Relaxed structures: P-3m1 Ta2C(0001) on Cmc21 Si2N2O(110)

6 cells of Ta2C(0001) on 2 of Si2N2O(110), with [1-100] along [1-10]; the film is strained by +4.2% and −2.9% in the plane and −0.2% along its normal. The learned potential PET-MAD placed the film on the substrate, for up to three pairs of terminations. DFT then relaxed up to 6 Å on each side of the interface, with the rest of the substrate held and the rest of the film rigid, and the same atoms of each slab alone.

The interface (18 C, 32 N, 16 O, 32 Si and 36 Ta atoms), relaxed in r2SCAN+rVV10:
134
Lattice="0 5.2174 0 -9.6977 0 0 0 0 44.8" pbc="T T F"
N -8.97 2.259 6.746
N -4.121 2.259 6.746
Si -7.467 2.621 7.163
Si -2.618 2.621 7.163
O -6.883 4.103 7.273
O -2.034 4.103 7.273
N -6.517 1.462 7.905
N -1.668 1.462 7.905
Si -9.67 1.683 8.146
Si -4.821 1.683 8.146
Si -7.272 0.007 8.425
Si -2.423 0.007 8.425
N -8.953 0.19 8.714
N -4.104 0.19 8.714
O -9.477 2.77 9.38
O -4.628 2.77 9.38
Si -4.852 4.314 9.831
Si -0.003 4.314 9.831
N -6.53 4.71 9.89
N -1.681 4.71 9.89
N -8.95 4.506 11.37
N -4.102 4.506 11.37
Si -7.278 4.879 11.433
Si -2.429 4.879 11.433
O -7.019 1.174 11.964
O -2.17 1.174 11.964
N -6.524 3.775 12.524
N -1.675 3.775 12.524
Si -4.85 4.005 12.84
Si -0.001 4.005 12.84
Si -7.274 2.328 13.078
Si -2.425 2.328 13.078
N -8.948 2.558 13.394
N -4.1 2.558 13.394
O -9.443 5.16 13.955
O -4.594 5.16 13.955
Si -4.85 1.455 14.49
Si -0.001 1.455 14.49
N -6.524 1.84 14.555
N -1.675 1.84 14.555
N -8.948 1.605 16.032
N -4.1 1.605 16.032
Si -7.274 1.991 16.097
Si -2.425 1.991 16.097
O -7.019 3.503 16.632
O -2.17 3.503 16.632
N -6.524 0.887 17.193
N -1.675 0.887 17.193
Si -4.85 1.118 17.509
Si -0.001 1.118 17.509
Si -7.274 4.658 17.747
Si -2.425 4.658 17.747
N -8.948 4.888 18.063
N -4.1 4.888 18.063
O -9.443 2.272 18.623
O -4.594 2.272 18.623
Si -4.863 3.785 19.145
Si -9.691 3.783 19.162
N -1.671 4.134 19.192
N -6.538 4.173 19.25
N -8.952 3.966 20.728
N -4.111 3.956 20.674
Si -2.429 4.315 20.712
Si -7.265 4.323 20.819
O -2.117 0.619 21.155
O -7 0.604 21.393
N -1.694 3.205 21.798
N -6.516 3.224 21.954
Si -4.814 3.384 22.133
Si -0.037 3.446 22.176
Si -2.461 1.737 22.276
Si -7.233 1.743 22.544
N -4.159 1.857 22.49
N -8.932 2.014 22.729
O -4.304 4.489 23.272
O -9.606 4.582 23.376
Si -4.757 0.803 23.741
N -1.776 1.302 23.749
Si -0.105 0.981 23.816
N -6.479 1.131 24.018
Ta -1.912 1.91 25.712
Ta -8.347 1.886 25.824
Ta -3.607 4.425 25.759
Ta -0.253 4.383 25.793
Ta -6.764 4.522 25.838
Ta -5.209 1.934 25.9
C -1.927 0.093 26.92
C -8.392 0.12 27.033
C -3.522 2.734 27.04
C -5.162 0.129 27.06
C -0.314 2.702 27.056
C -6.792 2.779 27.11
Ta -3.524 0.971 28.232
Ta -0.33 0.955 28.233
Ta -6.782 0.991 28.308
Ta -8.4 3.582 28.282
Ta -5.148 3.595 28.298
Ta -1.931 3.591 28.259
Ta -8.394 1.773 30.709
Ta -5.162 1.773 30.709
Ta -1.929 1.773 30.709
Ta -6.778 4.382 30.709
Ta -3.546 4.382 30.709
Ta -0.313 4.382 30.709
C -8.395 0.033 31.957
C -5.162 0.033 31.957
C -1.93 0.033 31.957
C -6.779 2.642 31.957
C -3.546 2.642 31.957
C -0.314 2.642 31.957
Ta -6.779 0.903 33.206
Ta -3.546 0.903 33.206
Ta -0.314 0.903 33.206
Ta -8.395 3.511 33.206
Ta -5.162 3.511 33.206
Ta -1.93 3.511 33.206
Ta -8.394 1.706 35.616
Ta -5.162 1.706 35.616
Ta -1.929 1.706 35.616
Ta -6.778 4.315 35.616
Ta -3.546 4.315 35.616
Ta -0.313 4.315 35.616
C -6.778 2.571 36.855
C -3.546 2.571 36.855
C -0.313 2.571 36.855
C -8.394 5.179 36.855
C -5.162 5.179 36.855
C -1.929 5.179 36.855
Ta -6.781 0.836 38.111
Ta -3.549 0.836 38.111
Ta -0.316 0.836 38.111
Ta -8.398 3.445 38.111
Ta -5.165 3.445 38.111
Ta -1.933 3.445 38.111

The strained slab of P-3m1 Ta2C(0001) alone (18 C and 36 Ta atoms), relaxed in r2SCAN+rVV10:
54
Lattice="0 5.2174 0 -9.6977 0 0 0 0 25.6" pbc="T T F"
Ta -8.38 1.935 6.648
Ta -5.147 1.935 6.648
Ta -1.915 1.935 6.648
Ta -6.763 4.544 6.648
Ta -3.531 4.544 6.648
Ta -0.298 4.544 6.648
C -8.38 0.176 7.861
C -5.147 0.176 7.861
C -1.915 0.176 7.861
C -6.764 2.785 7.861
C -3.531 2.785 7.861
C -0.298 2.785 7.861
Ta -6.764 1.029 9.102
Ta -3.531 1.029 9.102
Ta -0.298 1.029 9.102
Ta -8.38 3.637 9.102
Ta -5.147 3.637 9.102
Ta -1.915 3.637 9.102
Ta -8.379 1.818 11.552
Ta -5.147 1.818 11.552
Ta -1.914 1.818 11.552
Ta -6.763 4.427 11.552
Ta -3.531 4.427 11.552
Ta -0.298 4.427 11.552
C -8.38 0.079 12.801
C -5.147 0.079 12.801
C -1.915 0.079 12.801
C -6.764 2.687 12.801
C -3.531 2.687 12.801
C -0.299 2.687 12.801
Ta -6.764 0.948 14.05
Ta -3.531 0.948 14.05
Ta -0.299 0.948 14.05
Ta -8.38 3.557 14.05
Ta -5.148 3.557 14.05
Ta -1.915 3.557 14.05
Ta -8.379 1.752 16.46
Ta -5.147 1.752 16.46
Ta -1.914 1.752 16.46
Ta -6.763 4.361 16.46
Ta -3.531 4.361 16.46
Ta -0.298 4.361 16.46
C -8.379 0.007 17.699
C -5.147 0.007 17.699
C -1.914 0.007 17.699
C -6.763 2.616 17.699
C -3.531 2.616 17.699
C -0.298 2.616 17.699
Ta -6.766 0.882 18.955
Ta -3.534 0.882 18.955
Ta -0.301 0.882 18.955
Ta -8.383 3.49 18.955
Ta -5.15 3.49 18.955
Ta -1.918 3.49 18.955
